Relaxed surfaces of Sc5Hf6N12 (C2/m)

Miller indices refer to the conventional cell with roughly a = 5.5 Å, b = 9.6 Å, c = 10.6 Å, beta = 100.0°. A slab's termination, or an adsorbate's site, needn't be the most stable one. Unless it was free, the lattice is the bulk crystal's, which may come from another functional.

A (101) slab (24 Hf, 48 N and 20 Sc atoms), relaxed in r2SCAN:
92
Lattice="9.5689 0 0 0 12.7435 0 0 0 22.0151" pbc="T T F"
N 0 12.667 7.419
N 3.188 6.346 7.621
N 6.381 6.346 7.621
N 0 6.372 7.632
Sc 1.63 1.532 7.695
Sc 7.939 1.532 7.695
N 0 3.211 7.667
N 3.096 3.35 7.696
N 6.473 3.35 7.696
Hf 4.784 4.728 7.704
Sc 1.612 7.964 7.703
Sc 4.784 7.963 7.692
Sc 7.957 7.964 7.703
N 0 9.547 7.676
N 3.188 9.58 7.654
N 6.381 9.58 7.654
Hf 4.784 11.272 7.659
N 3.074 12.589 7.699
N 6.495 12.589 7.699
Hf 1.59 4.813 7.75
Hf 7.979 4.813 7.75
Hf 1.555 11.188 7.76
Hf 8.014 11.188 7.76
N 4.784 11.14 9.692
Hf 3.227 3.145 9.838
Hf 6.342 3.145 9.838
N 1.586 4.763 9.837
N 4.784 4.765 9.804
N 7.983 4.763 9.837
N 1.653 11.059 9.847
N 7.916 11.059 9.847
Sc 3.197 0.002 9.891
Sc 6.372 0.002 9.891
N 1.667 1.666 9.859
N 7.902 1.666 9.859
Hf 0 3.101 9.878
Sc 0 6.389 9.927
Sc 3.196 6.396 9.916
Sc 6.372 6.396 9.916
N 1.603 7.99 9.881
N 4.784 7.983 9.876
N 7.966 7.99 9.881
Hf 0 9.576 9.885
Hf 3.226 9.564 9.922
Hf 6.343 9.564 9.922
N 4.784 1.612 10.006
N 0 9.535 12.009
Hf 1.559 1.583 12.094
Hf 4.784 1.571 12.13
Hf 8.01 1.583 12.094
N 0 3.164 12.139
N 3.181 3.157 12.134
N 6.388 3.157 12.134
Sc 1.588 4.751 12.099
Sc 4.784 4.758 12.088
Sc 7.981 4.751 12.099
Hf 4.784 8.046 12.137
Sc 1.588 11.145 12.124
Sc 7.981 11.145 12.124
N 3.132 0.088 12.168
N 6.437 0.088 12.168
N 0 6.382 12.211
N 3.199 6.384 12.178
N 6.37 6.384 12.178
Hf 1.558 8.002 12.177
Hf 8.011 8.002 12.177
N 3.118 9.481 12.156
N 6.451 9.481 12.156
N 0 0.007 12.323
N 4.784 1.6 14.339
Sc 0 3.184 14.323
Sc 3.172 3.183 14.312
Sc 6.396 3.183 14.312
Hf 3.195 6.334 14.265
Hf 6.374 6.334 14.265
Hf 0 6.419 14.311
N 1.688 7.797 14.319
N 7.881 7.797 14.319
N 4.784 7.936 14.348
Sc 3.155 9.615 14.32
Sc 6.414 9.615 14.32
N 1.711 11.302 14.316
N 7.858 11.302 14.316
Hf 3.23 12.702 14.255
Hf 6.339 12.702 14.255
N 1.596 1.567 14.361
N 7.973 1.567 14.361
N 1.596 4.801 14.394
N 4.784 4.775 14.383
N 7.973 4.801 14.394
Hf 0 12.618 14.356
N 4.784 11.224 14.596

A (101) slab with H added as an adsorbate (1 H, 24 Hf, 48 N and 20 Sc atoms), relaxed in r2SCAN with the first 46 atoms held:
93
Lattice="9.5689 0 0 0 12.7435 0 0 0 22.0151" pbc="T T F"
N 0 12.667 6.169
Sc 1.63 1.532 6.445
Sc 7.939 1.532 6.445
N 0 3.211 6.417
N 3.096 3.35 6.446
N 6.473 3.35 6.446
N 3.188 6.346 6.371
N 6.381 6.346 6.371
N 0 6.372 6.382
Sc 4.784 7.963 6.442
N 0 9.547 6.426
N 3.188 9.58 6.404
N 6.381 9.58 6.404
Hf 4.784 11.272 6.409
N 3.074 12.589 6.449
N 6.495 12.589 6.449
Hf 4.784 4.728 6.454
Hf 1.59 4.813 6.5
Hf 7.979 4.813 6.5
Sc 1.612 7.964 6.453
Sc 7.957 7.964 6.453
Hf 1.555 11.188 6.51
Hf 8.014 11.188 6.51
N 4.784 11.14 8.442
Sc 3.197 0.002 8.641
Sc 6.372 0.002 8.641
N 1.667 1.666 8.609
N 7.902 1.666 8.609
Hf 0 3.101 8.628
Hf 3.227 3.145 8.588
Hf 6.342 3.145 8.588
N 1.586 4.763 8.587
N 4.784 4.765 8.554
N 7.983 4.763 8.587
N 1.603 7.99 8.631
N 4.784 7.983 8.626
N 7.966 7.99 8.631
Hf 0 9.576 8.635
N 1.653 11.059 8.597
N 7.916 11.059 8.597
Sc 0 6.389 8.677
Sc 3.196 6.396 8.666
Sc 6.372 6.396 8.666
Hf 3.226 9.564 8.672
Hf 6.343 9.564 8.672
N 4.784 1.612 8.756
Hf 1.558 1.587 10.844
Hf 8.011 1.587 10.844
Sc 4.784 4.762 10.84
N 0 9.529 10.753
N 3.13 0.089 10.916
N 6.439 0.089 10.916
Hf 4.784 1.573 10.879
N 0 3.169 10.893
N 3.179 3.158 10.882
N 6.39 3.158 10.882
Sc 1.568 4.774 10.864
Sc 8.001 4.774 10.864
N 0 6.398 10.9
N 3.196 6.384 10.932
N 6.373 6.384 10.932
Hf 4.784 8.045 10.89
N 3.111 9.474 10.901
N 6.458 9.474 10.901
Sc 1.591 11.137 10.878
Sc 7.977 11.137 10.878
Hf 1.539 7.973 10.961
Hf 8.03 7.973 10.961
N 0 0.012 11.077
Hf 3.193 6.328 13.027
Hf 6.376 6.328 13.027
Hf 3.23 12.703 13.005
Hf 6.338 12.703 13.005
N 1.597 1.571 13.105
N 4.784 1.601 13.078
N 7.972 1.571 13.105
Sc 0 3.206 13.083
Sc 3.165 3.188 13.061
Sc 6.404 3.188 13.061
N 1.604 4.801 13.116
N 4.784 4.776 13.122
N 7.965 4.801 13.116
N 1.7 7.804 13.064
N 7.869 7.804 13.064
N 4.784 7.941 13.095
Sc 3.156 9.613 13.075
Sc 6.413 9.613 13.075
N 1.713 11.304 13.055
N 7.855 11.304 13.055
Hf 0 12.621 13.105
N 4.784 11.225 13.34
Hf 0 6.459 13.353
H 0 6.347 15.241

A (101) slab with H added as an adsorbate (1 H, 24 Hf, 48 N and 20 Sc atoms), relaxed in r2SCAN with the first 46 atoms held:
93
Lattice="9.5689 0 0 0 12.7435 0 0 0 22.0151" pbc="T T F"
N 0 12.667 6.169
Sc 1.63 1.532 6.445
Sc 7.939 1.532 6.445
N 0 3.211 6.417
N 3.096 3.35 6.446
N 6.473 3.35 6.446
N 3.188 6.346 6.371
N 6.381 6.346 6.371
N 0 6.372 6.382
Sc 4.784 7.963 6.442
N 0 9.547 6.426
N 3.188 9.58 6.404
N 6.381 9.58 6.404
Hf 4.784 11.272 6.409
N 3.074 12.589 6.449
N 6.495 12.589 6.449
Hf 4.784 4.728 6.454
Hf 1.59 4.813 6.5
Hf 7.979 4.813 6.5
Sc 1.612 7.964 6.453
Sc 7.957 7.964 6.453
Hf 1.555 11.188 6.51
Hf 8.014 11.188 6.51
N 4.784 11.14 8.442
Sc 3.197 0.002 8.641
Sc 6.372 0.002 8.641
N 1.667 1.666 8.609
N 7.902 1.666 8.609
Hf 0 3.101 8.628
Hf 3.227 3.145 8.588
Hf 6.342 3.145 8.588
N 1.586 4.763 8.587
N 4.784 4.765 8.554
N 7.983 4.763 8.587
N 1.603 7.99 8.631
N 4.784 7.983 8.626
N 7.966 7.99 8.631
Hf 0 9.576 8.635
N 1.653 11.059 8.597
N 7.916 11.059 8.597
Sc 0 6.389 8.677
Sc 3.196 6.396 8.666
Sc 6.372 6.396 8.666
Hf 3.226 9.564 8.672
Hf 6.343 9.564 8.672
N 4.784 1.612 8.756
Hf 1.553 1.594 10.827
Hf 8.016 1.594 10.827
Sc 1.587 4.75 10.849
Sc 7.982 4.75 10.849
Sc 4.784 4.763 10.833
N 0 9.541 10.763
N 3.134 0.087 10.94
N 6.435 0.087 10.94
Hf 4.785 1.59 10.88
N 0 3.165 10.894
N 3.181 3.162 10.882
N 6.387 3.162 10.882
N 3.198 6.385 10.925
N 6.371 6.385 10.925
Hf 1.553 7.993 10.901
Hf 8.016 7.993 10.901
Hf 4.784 8.054 10.89
N 3.114 9.489 10.925
N 6.455 9.489 10.925
Sc 1.585 11.139 10.868
Sc 7.984 11.139 10.868
N 0 6.379 10.958
N 0 0.009 11.07
Hf 3.167 0.031 13.001
Hf 6.402 0.031 13.001
Hf 3.198 6.334 13.008
Hf 6.371 6.334 13.008
N 1.607 1.554 13.13
N 4.785 1.6 13.094
N 7.962 1.554 13.13
Sc 0 3.188 13.07
Sc 3.175 3.206 13.059
Sc 6.394 3.206 13.059
N 1.596 4.805 13.145
N 4.784 4.778 13.134
N 7.973 4.805 13.145
Hf 0 6.418 13.053
N 1.689 7.813 13.076
N 7.879 7.813 13.076
N 4.784 7.933 13.114
Sc 3.062 9.547 13.064
Sc 6.507 9.547 13.064
N 1.711 11.305 13.077
N 7.858 11.305 13.077
Hf 0 12.61 13.101
N 4.785 11.234 13.585
H 4.784 11.158 14.613

A (13-3) slab (24 Hf, 48 N and 20 Sc atoms), relaxed in r2SCAN:
92
Lattice="9.5687 0 0 3.1896 12.7438 0 0 0 22.0149" pbc="T T F"
N 4.78 1.676 7.419
N 7.969 4.756 7.65
N 4.784 7.992 7.629
N 7.972 7.968 7.624
N 11.166 7.994 7.619
Sc 3.17 0.072 7.698
Sc 6.409 0.055 7.699
N 1.711 1.752 7.704
N 7.859 1.751 7.702
Hf 9.565 3.061 7.662
N 1.602 4.762 7.657
N 4.782 4.795 7.683
Sc 9.569 6.346 7.7
Sc 3.175 6.411 7.696
Sc 6.396 6.377 7.703
Hf 9.565 9.522 7.745
Hf 3.188 9.613 7.707
N 4.876 10.988 7.704
N 11.071 10.989 7.698
N 7.976 11.133 7.657
Hf 6.339 3.149 7.759
Hf 3.226 3.16 7.756
Hf 6.392 9.531 7.751
N 9.569 3.199 9.693
N 3.132 3.285 9.844
N 6.434 3.281 9.846
N 3.194 9.575 9.808
N 6.381 9.577 9.84
N 9.564 9.577 9.834
Hf 4.749 11.2 9.832
Hf 11.198 11.193 9.838
Sc 1.588 1.596 9.89
Sc 7.978 1.591 9.89
Hf 1.553 4.775 9.925
Hf 4.785 4.766 9.882
Hf 8.011 4.776 9.931
N 3.182 6.357 9.879
N 6.387 6.352 9.881
N 9.57 6.352 9.875
Sc 7.98 7.938 9.936
Sc 11.157 7.944 9.919
Sc 4.784 7.959 9.907
Hf 7.977 11.227 9.881
N 6.306 12.676 9.862
N 9.643 12.68 9.855
N 3.192 12.724 10.014
N 4.781 4.81 12.001
Hf 3.231 0.015 12.09
Hf 6.341 0.014 12.084
Hf 9.567 0.024 12.133
Sc 3.196 3.194 12.125
Sc 6.375 3.199 12.125
Hf 9.565 6.307 12.134
Sc 3.189 9.575 12.108
Sc 6.385 9.59 12.096
Sc 9.562 9.596 12.079
N 4.792 11.177 12.136
N 7.973 11.182 12.14
N 11.156 11.182 12.134
N 1.653 1.505 12.171
N 7.919 1.509 12.169
N 1.668 4.858 12.153
N 7.899 4.853 12.16
Hf 3.225 6.334 12.183
Hf 6.345 6.341 12.177
N 4.779 7.959 12.207
N 7.978 7.957 12.181
N 11.161 7.957 12.175
N 4.784 1.591 12.322
Hf 1.559 1.63 14.259
Hf 8.013 1.641 14.256
N 3.073 3.038 14.311
N 6.493 3.039 14.313
Sc 1.614 4.718 14.317
Sc 7.944 4.735 14.316
N 3.097 6.546 14.311
N 6.472 6.545 14.317
Hf 4.785 7.921 14.308
Hf 7.978 8.011 14.27
Hf 11.151 8.003 14.264
Sc 4.799 11.123 14.319
Sc 7.973 11.188 14.314
Sc 11.146 11.157 14.312
N 3.191 12.739 14.332
N 3.182 0.028 14.358
N 6.384 0.034 14.365
Hf 4.788 1.729 14.353
N 9.567 6.401 14.358
N 3.19 9.542 14.386
N 6.376 9.54 14.396
N 9.57 9.565 14.391
N 9.573 3.114 14.596

A (13-3) slab with H added as an adsorbate (1 H, 24 Hf, 48 N and 20 Sc atoms), relaxed in r2SCAN with the first 46 atoms held:
93
Lattice="9.5687 0 0 3.1896 12.7438 0 0 0 22.0149" pbc="T T F"
N 4.78 1.676 6.169
Sc 3.17 0.072 6.448
Sc 6.409 0.055 6.449
Hf 9.565 3.061 6.412
N 1.602 4.762 6.407
N 4.782 4.795 6.433
N 7.969 4.756 6.4
Sc 3.175 6.411 6.446
N 4.784 7.992 6.379
N 7.972 7.968 6.374
N 11.166 7.994 6.369
N 11.071 10.989 6.448
N 7.976 11.133 6.407
N 1.711 1.752 6.454
N 7.859 1.751 6.452
Hf 6.339 3.149 6.509
Hf 3.226 3.16 6.506
Sc 9.569 6.346 6.45
Sc 6.396 6.377 6.453
Hf 6.392 9.531 6.501
Hf 9.565 9.522 6.495
Hf 3.188 9.613 6.457
N 4.876 10.988 6.454
N 9.569 3.199 8.443
Sc 1.588 1.596 8.64
Sc 7.978 1.591 8.64
N 3.132 3.285 8.594
N 6.434 3.281 8.596
Hf 4.785 4.766 8.632
N 3.182 6.357 8.629
N 6.387 6.352 8.631
N 9.57 6.352 8.625
N 3.194 9.575 8.558
N 6.381 9.577 8.59
N 9.564 9.577 8.584
Hf 4.749 11.2 8.582
Hf 7.977 11.227 8.631
Hf 11.198 11.193 8.588
N 6.306 12.676 8.612
N 9.643 12.68 8.605
Hf 1.553 4.775 8.675
Hf 8.011 4.776 8.681
Sc 7.98 7.938 8.686
Sc 11.157 7.944 8.669
Sc 4.784 7.959 8.657
N 3.192 12.724 8.764
N 4.783 4.82 10.748
Hf 3.229 0.01 10.841
Hf 6.342 0.014 10.833
Sc 9.564 9.595 10.83
Hf 9.569 0.02 10.885
N 1.652 1.5 10.924
N 7.917 1.507 10.918
Sc 3.188 3.202 10.878
Sc 6.378 3.207 10.878
N 1.674 4.862 10.9
N 7.893 4.861 10.906
Hf 9.567 6.301 10.887
N 4.776 7.943 10.897
N 7.975 7.96 10.935
N 11.164 7.957 10.932
Sc 3.209 9.55 10.876
Sc 6.365 9.566 10.862
N 4.793 11.17 10.888
N 7.97 11.183 10.894
N 11.157 11.181 10.883
Hf 3.247 6.362 10.967
Hf 6.324 6.368 10.956
N 4.782 1.589 11.071
Hf 1.558 1.627 13.015
Hf 8.013 1.642 13.008
Hf 7.977 8.017 13.031
Hf 11.153 8.007 13.027
N 3.182 0.023 13.107
N 6.383 0.031 13.11
Hf 4.787 1.727 13.102
N 3.071 3.032 13.055
N 6.494 3.036 13.056
Sc 1.617 4.722 13.073
Sc 7.94 4.74 13.072
N 9.564 6.397 13.106
N 3.08 6.535 13.062
N 6.484 6.54 13.063
N 3.181 9.543 13.108
N 6.381 9.539 13.117
N 9.57 9.563 13.136
Sc 4.798 11.098 13.085
Sc 7.968 11.185 13.064
Sc 11.149 11.153 13.063
N 3.189 12.733 13.075
N 9.571 3.109 13.344
Hf 4.785 7.873 13.348
H 4.774 7.985 15.237

A (13-3) slab with H added as an adsorbate (1 H, 24 Hf, 48 N and 20 Sc atoms), relaxed in r2SCAN with the first 46 atoms held:
93
Lattice="9.5687 0 0 3.1896 12.7438 0 0 0 22.0149" pbc="T T F"
N 4.78 1.676 6.169
Sc 3.17 0.072 6.448
Sc 6.409 0.055 6.449
Hf 9.565 3.061 6.412
N 1.602 4.762 6.407
N 4.782 4.795 6.433
N 7.969 4.756 6.4
Sc 3.175 6.411 6.446
N 4.784 7.992 6.379
N 7.972 7.968 6.374
N 11.166 7.994 6.369
N 11.071 10.989 6.448
N 7.976 11.133 6.407
N 1.711 1.752 6.454
N 7.859 1.751 6.452
Hf 6.339 3.149 6.509
Hf 3.226 3.16 6.506
Sc 9.569 6.346 6.45
Sc 6.396 6.377 6.453
Hf 6.392 9.531 6.501
Hf 9.565 9.522 6.495
Hf 3.188 9.613 6.457
N 4.876 10.988 6.454
N 9.569 3.199 8.443
Sc 1.588 1.596 8.64
Sc 7.978 1.591 8.64
N 3.132 3.285 8.594
N 6.434 3.281 8.596
Hf 4.785 4.766 8.632
N 3.182 6.357 8.629
N 6.387 6.352 8.631
N 9.57 6.352 8.625
N 3.194 9.575 8.558
N 6.381 9.577 8.59
N 9.564 9.577 8.584
Hf 4.749 11.2 8.582
Hf 7.977 11.227 8.631
Hf 11.198 11.193 8.588
N 6.306 12.676 8.612
N 9.643 12.68 8.605
Hf 1.553 4.775 8.675
Hf 8.011 4.776 8.681
Sc 7.98 7.938 8.686
Sc 11.157 7.944 8.669
Sc 4.784 7.959 8.657
N 3.192 12.724 8.764
Hf 3.24 0.011 10.838
Sc 3.195 3.196 10.828
N 4.771 4.796 10.771
Sc 6.383 9.586 10.847
Sc 9.567 9.596 10.831
Hf 9.552 12.736 10.82
Hf 0.009 0.023 10.883
N 1.673 1.525 10.95
N 7.927 1.511 10.919
Sc 6.368 3.191 10.87
N 1.657 4.844 10.903
N 7.888 4.85 10.91
Hf 3.213 6.327 10.933
Hf 6.333 6.336 10.916
Hf 9.552 6.31 10.869
N 7.971 7.958 10.928
N 11.159 7.957 10.927
Sc 3.188 9.576 10.859
N 4.796 11.179 10.89
N 7.977 11.173 10.89
N 11.167 11.182 10.89
N 4.773 7.955 10.956
N 4.796 1.574 11.072
Hf 1.572 1.625 13.021
Hf 8.042 1.653 12.997
Sc 1.48 4.774 13.046
Hf 7.976 8.002 13.015
Hf 11.153 8.008 13.013
N 0.041 0.038 13.1
N 3.196 0.041 13.121
N 6.395 0.024 13.126
Hf 4.88 1.599 13.101
N 6.479 3.021 13.08
Sc 7.891 4.754 13.061
N 9.547 6.394 13.116
N 3.082 6.521 13.075
N 6.462 6.533 13.073
Hf 4.78 7.916 13.055
N 3.191 9.539 13.144
N 6.373 9.535 13.143
N 9.573 9.56 13.142
Sc 4.807 11.121 13.071
Sc 7.975 11.152 13.055
Sc 11.155 11.156 13.068
N 3.129 3.089 13.194
N 9.581 3.12 13.339
H 3.726 3.875 13.477
